Relaxed structures: In0.3125Ga0.6875As/In0.25Al0.75As on In0.25Al0.75As(001)

Each layer is strained to the substrate's lattice, and an alloy is one quasirandom cell.

A superlattice of the two layers (Al17As48Ga15In16), relaxed in r2SCAN:
96
Lattice="8.1614 0 0 0 8.1614 0 0 0 34.7092" pbc="T T T"
In 0.004 4.094 0.792
Ga 4.091 4.099 0.85
In 0.003 8.149 0.777
In 4.081 8.154 0.792
As 2.122 4.078 2.335
As 6.048 4.169 2.291
As 2.038 0.01 2.404
As 6.128 8.075 2.355
Ga 2.057 2.057 3.777
In 6.115 2.057 3.792
Ga 2.055 6.111 3.755
Ga 6.112 6.108 3.753
As 4.096 6.121 5.149
As 8.151 6.108 5.132
As 0.099 2.049 5.252
As 3.989 2.04 5.27
Ga 0.003 4.114 6.574
Ga 4.081 4.116 6.575
Ga 0.003 8.125 6.576
Ga 4.08 8.126 6.577
As 2.042 4.182 7.915
As 2.052 8.059 7.933
As 6.109 0.001 7.985
As 6.122 4.082 7.967
In 2.057 2.051 9.394
Ga 6.106 2.055 9.388
Ga 2.055 6.109 9.372
Ga 6.11 6.11 9.375
As 0.016 6.122 10.708
As 8.065 2.032 10.83
As 4.066 6.047 10.777
As 4.177 2.126 10.9
Ga 4.079 4.128 12.305
In 0.017 4.119 12.355
In 0.017 8.115 12.37
In 4.075 8.126 12.355
As 6.009 4.203 13.774
As 2.165 4.086 13.856
As 6.12 8.04 13.92
As 2.053 0.002 13.997
Ga 2.094 2.083 15.321
In 6.083 2.084 15.267
Ga 2.087 6.084 15.322
Ga 6.079 6.074 15.319
As 8.15 5.992 16.636
As 0.081 2.162 16.7
As 4.017 2.044 16.842
As 4.098 6.11 16.777
In 8.134 8.143 18.114
Al 4.096 4.089 18.189
Al 8.146 4.091 18.167
Al 4.1 8.147 18.175
As 2.033 4.103 19.488
As 6.126 4.071 19.615
As 2.121 8.142 19.553
As 6.035 0.009 19.683
Al 6.11 6.109 21.03
In 2.046 2.057 21.082
Al 6.109 2.053 21.07
In 2.048 6.104 21.122
As 8.028 6.121 22.542
As 4.18 2.047 22.581
As 8.057 2.04 22.564
As 4.212 6.111 22.559
Al 4.125 4.092 23.928
Al 8.106 4.093 23.926
Al 4.129 8.146 23.93
Al 8.109 8.147 23.927
As 2.042 4.177 25.22
As 2.037 8.063 25.236
As 6.12 0 25.375
As 6.107 4.079 25.36
In 2.055 2.047 26.736
Al 6.107 2.048 26.735
Al 2.051 6.11 26.726
Al 6.108 6.112 26.736
As 8.149 6.039 28.085
As 4.093 6.125 28.148
As 4.196 2.033 28.238
As 8.046 2.121 28.174
Al 4.13 4.097 29.563
Al 8.1 4.1 29.577
Al 4.133 8.143 29.584
In 8.089 8.139 29.643
As 2.039 4.071 30.817
As 2.156 0.012 30.965
As 6.107 4.103 31.056
As 5.976 8.148 31.202
In 2.085 2.093 32.498
Al 6.076 2.087 32.512
In 2.084 6.072 32.457
Al 6.074 6.081 32.538
As 8.069 2.047 33.91
As 8.092 6.116 33.888
As 4.144 6.002 34.037
As 4.174 2.166 34.059
